Relaxed structures: P63/mmc Ti(0001) on Pm-3n V3Sb(100)

14 cells of Ti(0001) on 4 of V3Sb(100), with [1-100] along [010]; the film is strained by −3.5% and −4.5% in the plane and +2.5% along its normal. The learned potential PET-MAD placed the film on the substrate, for up to three pairs of terminations. DFT then relaxed up to 6 Å on each side of the interface, with the rest of the substrate held and the rest of the film rigid, and the same atoms of each slab alone.

The interface (Sb20Ti70V60), relaxed in r2SCAN+rVV10:
150
Lattice="4.8986 0 0 0 19.5943 0 0 0 35.84" pbc="T T F"
Sb 2.443 2.44 6.872
Sb 2.443 7.338 6.872
Sb 2.443 12.237 6.872
Sb 2.443 17.135 6.872
V 1.181 4.887 7.268
V 3.708 4.89 7.271
V 1.181 9.786 7.268
V 3.708 9.788 7.271
V 1.181 14.684 7.268
V 3.708 14.687 7.271
V 1.181 19.583 7.268
V 3.708 19.585 7.271
V 4.894 2.45 8.222
V 4.894 7.348 8.222
V 4.894 12.247 8.222
V 4.894 17.145 8.222
V 2.447 1.234 9.461
V 2.446 3.661 9.456
V 2.447 6.132 9.461
V 2.446 8.56 9.456
V 2.447 11.031 9.461
V 2.446 13.458 9.456
V 2.447 15.929 9.461
V 2.446 18.357 9.456
Sb 4.897 -0.001 9.601
Sb 4.897 4.897 9.601
Sb 4.897 9.796 9.601
Sb 4.897 14.695 9.601
V 4.898 2.447 10.728
V 4.898 7.346 10.728
V 4.898 12.244 10.728
V 4.898 17.143 10.728
V 1.225 0 11.96
V 3.674 0 11.96
Sb 2.449 2.449 11.96
V 1.225 4.899 11.96
V 3.674 4.899 11.96
Sb 2.449 7.348 11.96
V 1.225 9.797 11.96
V 3.674 9.797 11.96
Sb 2.449 12.246 11.96
V 1.225 14.696 11.96
V 3.674 14.696 11.96
Sb 2.449 17.145 11.96
V 0.001 2.451 13.203
V 4.896 7.338 13.213
V 0.001 12.239 13.169
V 0.005 17.132 13.158
V 2.439 15.902 14.318
V 2.453 18.375 14.344
Sb 0.004 0.016 14.414
V 2.454 1.224 14.4
V 2.45 3.655 14.428
Sb 0 4.892 14.439
V 2.449 6.127 14.42
V 2.449 8.56 14.41
Sb 0.001 9.778 14.428
V 2.449 11.021 14.38
V 2.442 13.471 14.355
Sb 4.887 14.684 14.422
V 0.014 17.157 15.546
V 4.89 12.233 15.608
V 4.882 2.433 15.68
V 4.871 7.344 15.682
Sb 2.482 17.101 16.69
Sb 2.442 12.315 16.783
Sb 2.432 2.366 16.891
V 3.698 4.867 16.927
Sb 2.416 7.38 16.893
V 1.167 9.894 16.939
V 3.703 9.881 16.924
V 1.189 19.467 16.908
V 3.724 19.489 16.913
V 1.156 4.854 16.951
V 1.135 14.738 16.951
V 3.749 14.714 16.994
V 0.047 17.028 17.805
V 4.893 12.3 17.876
V 4.882 2.326 18.106
V 4.859 7.411 18.144
Ti 2.34 0.768 19.417
Ti 4.882 4.798 19.431
Ti 2.414 6.136 19.439
Ti 2.4 8.808 19.429
Ti 2.426 11.523 19.447
Ti 2.31 14.408 19.41
Ti 2.389 17.487 19.402
Ti 2.401 3.487 19.466
Ti 4.877 10.164 19.471
Ti 4.83 18.964 19.509
Ti 4.76 15.885 19.718
Ti 4.762 13.17 19.916
Ti 4.756 2.049 20.236
Ti 4.803 7.494 20.269
Ti 3.122 18.786 21.815
Ti 3.212 4.767 21.872
Ti 3.158 10.316 21.866
Ti 2.996 13.158 21.926
Ti 3.046 15.938 21.858
Ti 0.656 11.727 22.04
Ti 0.641 17.365 22.031
Ti 0.681 0.429 22.08
Ti 2.955 1.954 22.106
Ti 0.733 6.029 22.126
Ti 2.965 7.555 22.136
Ti 0.704 9.083 22.099
Ti 0.638 14.593 22.09
Ti 0.715 3.457 22.152
Ti 2.26 0.562 24.424
Ti 4.71 1.962 24.424
Ti 2.26 3.361 24.424
Ti 4.71 4.761 24.424
Ti 2.26 6.16 24.424
Ti 4.71 7.56 24.424
Ti 2.26 8.96 24.424
Ti 4.71 10.359 24.424
Ti 2.26 11.759 24.424
Ti 4.71 13.159 24.424
Ti 2.26 14.558 24.424
Ti 4.71 15.958 24.424
Ti 2.26 17.357 24.424
Ti 4.71 18.757 24.424
Ti 0.655 0.556 26.824
Ti 3.104 1.956 26.824
Ti 0.655 3.356 26.824
Ti 3.104 4.755 26.824
Ti 0.655 6.155 26.824
Ti 3.104 7.554 26.824
Ti 0.655 8.954 26.824
Ti 3.104 10.354 26.824
Ti 0.655 11.753 26.824
Ti 3.104 13.153 26.824
Ti 0.655 14.552 26.824
Ti 3.104 15.952 26.824
Ti 0.655 17.352 26.824
Ti 3.104 18.751 26.824
Ti 2.268 0.555 29.056
Ti 4.718 1.954 29.056
Ti 2.268 3.354 29.056
Ti 4.718 4.754 29.056
Ti 2.268 6.153 29.056
Ti 4.718 7.553 29.056
Ti 2.268 8.952 29.056
Ti 4.718 10.352 29.056
Ti 2.268 11.752 29.056
Ti 4.718 13.151 29.056
Ti 2.268 14.551 29.056
Ti 4.718 15.95 29.056
Ti 2.268 17.35 29.056
Ti 4.718 18.75 29.056

The strained slab of P63/mmc Ti(0001) alone (Ti70), relaxed in r2SCAN+rVV10:
70
Lattice="4.8986 0 0 0 19.5943 0 0 0 22.4" pbc="T T F"
Ti 2.429 0.418 6.535
Ti 4.879 1.817 6.535
Ti 2.429 3.217 6.535
Ti 4.879 4.616 6.535
Ti 2.429 6.016 6.535
Ti 4.879 7.416 6.535
Ti 2.429 8.815 6.535
Ti 4.879 10.215 6.535
Ti 2.429 11.614 6.535
Ti 4.879 13.014 6.535
Ti 2.429 14.414 6.535
Ti 4.879 15.813 6.535
Ti 2.429 17.213 6.535
Ti 4.879 18.612 6.535
Ti 0.821 0.417 8.761
Ti 3.27 1.817 8.761
Ti 0.821 3.217 8.761
Ti 3.27 4.616 8.761
Ti 0.821 6.016 8.761
Ti 3.27 7.415 8.761
Ti 0.821 8.815 8.761
Ti 3.27 10.215 8.761
Ti 0.821 11.614 8.761
Ti 3.27 13.014 8.761
Ti 0.821 14.413 8.761
Ti 3.27 15.813 8.761
Ti 0.821 17.213 8.761
Ti 3.27 18.612 8.761
Ti 2.421 0.42 11.197
Ti 4.87 1.819 11.197
Ti 2.421 3.219 11.197
Ti 4.87 4.619 11.197
Ti 2.421 6.018 11.197
Ti 4.87 7.418 11.197
Ti 2.421 8.817 11.197
Ti 4.87 10.217 11.197
Ti 2.421 11.617 11.197
Ti 4.87 13.016 11.197
Ti 2.421 14.416 11.197
Ti 4.87 15.815 11.197
Ti 2.421 17.215 11.197
Ti 4.87 18.615 11.197
Ti 0.815 0.414 13.597
Ti 3.265 1.814 13.597
Ti 0.815 3.213 13.597
Ti 3.265 4.613 13.597
Ti 0.815 6.012 13.597
Ti 3.265 7.412 13.597
Ti 0.815 8.812 13.597
Ti 3.265 10.211 13.597
Ti 0.815 11.611 13.597
Ti 3.265 13.01 13.597
Ti 0.815 14.41 13.597
Ti 3.265 15.81 13.597
Ti 0.815 17.209 13.597
Ti 3.265 18.609 13.597
Ti 2.429 0.413 15.828
Ti 4.878 1.812 15.828
Ti 2.429 3.212 15.828
Ti 4.878 4.611 15.828
Ti 2.429 6.011 15.828
Ti 4.878 7.41 15.828
Ti 2.429 8.81 15.828
Ti 4.878 10.21 15.828
Ti 2.429 11.609 15.828
Ti 4.878 13.009 15.828
Ti 2.429 14.409 15.828
Ti 4.878 15.808 15.828
Ti 2.429 17.208 15.828
Ti 4.878 18.607 15.828

The interface (Sb20Ti70V60), relaxed in r2SCAN+rVV10:
150
Lattice="4.8986 0 0 0 19.5943 0 0 0 35.84" pbc="T T F"
V 4.87 2.449 6.754
V 4.87 7.348 6.754
V 4.87 12.246 6.754
V 4.87 17.145 6.754
Sb 4.898 -0.001 7.679
Sb 4.898 4.898 7.679
Sb 4.898 9.797 7.679
Sb 4.898 14.695 7.679
V 2.448 1.35 7.842
V 2.447 3.545 7.833
V 2.448 6.248 7.842
V 2.447 8.444 7.833
V 2.448 11.147 7.842
V 2.447 13.342 7.833
V 2.448 16.046 7.842
V 2.447 18.241 7.833
V 0.002 2.45 8.954
V 0.002 7.349 8.954
V 0.002 12.247 8.954
V 0.002 17.146 8.954
V 1.22 0 10.217
V 3.683 0.002 10.216
V 1.22 4.899 10.217
V 3.683 4.9 10.216
V 1.22 9.797 10.217
V 3.683 9.799 10.216
V 1.22 14.696 10.217
V 3.683 14.697 10.216
Sb 2.452 2.45 10.288
Sb 2.452 7.349 10.288
Sb 2.452 12.247 10.288
Sb 2.452 17.146 10.288
V 0.003 2.45 11.478
V 0.003 7.348 11.478
V 0.003 12.247 11.478
V 0.003 17.146 11.478
Sb 0 0 12.678
V 2.449 1.225 12.678
V 2.449 3.674 12.678
Sb 0 4.899 12.678
V 2.449 6.123 12.678
V 2.449 8.572 12.678
Sb 0 9.797 12.678
V 2.449 11.022 12.678
V 2.449 13.471 12.678
Sb 0 14.696 12.678
V 2.449 15.92 12.678
V 2.449 18.37 12.678
V 0.014 2.451 13.918
V 0.024 7.35 13.909
V 4.897 12.25 13.919
V 4.884 17.146 13.914
V 1.205 0.015 15.139
Sb 2.467 2.454 15.076
V 1.265 4.914 15.112
V 3.711 4.903 15.149
Sb 2.482 7.358 15.051
V 1.245 9.792 15.123
V 3.696 9.815 15.143
Sb 2.445 12.251 15.079
V 1.192 14.698 15.137
V 3.64 14.709 15.103
Sb 2.428 17.151 15.073
V 3.657 19.587 15.118
V 0.041 7.366 16.395
V 0.026 2.47 16.473
V 4.893 12.248 16.477
V 4.868 17.162 16.454
V 2.599 3.689 17.446
V 2.569 6.147 17.409
V 2.51 8.552 17.428
V 2.353 1.287 17.467
V 2.546 11.05 17.469
V 2.304 13.452 17.457
V 2.317 15.957 17.458
V 2.369 18.363 17.456
Sb 4.83 0.009 17.595
Sb 0.118 4.945 17.606
Sb 0.073 9.788 17.607
Sb 4.783 14.715 17.577
Ti 3.986 7.476 19.396
Ti 3.73 1.912 19.609
Ti 1.318 3.244 19.681
Ti 1.239 11.718 19.65
Ti 3.644 13.041 19.671
Ti 1.125 17.284 19.664
Ti 1.483 6.097 19.837
Ti 3.531 15.92 19.816
Ti 1.472 8.879 19.905
Ti 3.515 18.637 19.872
Ti 1.33 0.477 19.986
Ti 3.693 4.671 20.023
Ti 3.648 10.292 19.99
Ti 1.298 14.491 19.995
Ti 4.446 0.473 22.103
Ti 2.17 1.959 22.113
Ti 4.618 3.183 22.101
Ti 4.615 6.16 22.069
Ti 2.224 7.463 22.099
Ti 4.566 8.841 22.077
Ti 4.593 11.77 22.104
Ti 2.13 13.014 22.132
Ti 4.418 14.498 22.112
Ti 4.538 17.268 22.116
Ti 2.008 4.671 22.193
Ti 2.024 10.319 22.204
Ti 2.06 15.952 22.189
Ti 2.045 18.632 22.217
Ti 1.25 0.488 24.563
Ti 3.699 1.888 24.563
Ti 1.25 3.287 24.563
Ti 3.699 4.687 24.563
Ti 1.25 6.086 24.563
Ti 3.699 7.486 24.563
Ti 1.25 8.886 24.563
Ti 3.699 10.285 24.563
Ti 1.25 11.685 24.563
Ti 3.699 13.084 24.563
Ti 1.25 14.484 24.563
Ti 3.699 15.883 24.563
Ti 1.25 17.283 24.563
Ti 3.699 18.683 24.563
Ti 4.542 0.482 26.964
Ti 2.093 1.882 26.964
Ti 4.542 3.281 26.964
Ti 2.093 4.681 26.964
Ti 4.542 6.08 26.964
Ti 2.093 7.48 26.964
Ti 4.542 8.88 26.964
Ti 2.093 10.279 26.964
Ti 4.542 11.679 26.964
Ti 2.093 13.079 26.964
Ti 4.542 14.478 26.964
Ti 2.093 15.878 26.964
Ti 4.542 17.277 26.964
Ti 2.093 18.677 26.964
Ti 1.257 0.481 29.195
Ti 3.707 1.88 29.195
Ti 1.257 3.28 29.195
Ti 3.707 4.679 29.195
Ti 1.257 6.079 29.195
Ti 3.707 7.479 29.195
Ti 1.257 8.878 29.195
Ti 3.707 10.278 29.195
Ti 1.257 11.677 29.195
Ti 3.707 13.077 29.195
Ti 1.257 14.477 29.195
Ti 3.707 15.876 29.195
Ti 1.257 17.276 29.195
Ti 3.707 18.675 29.195
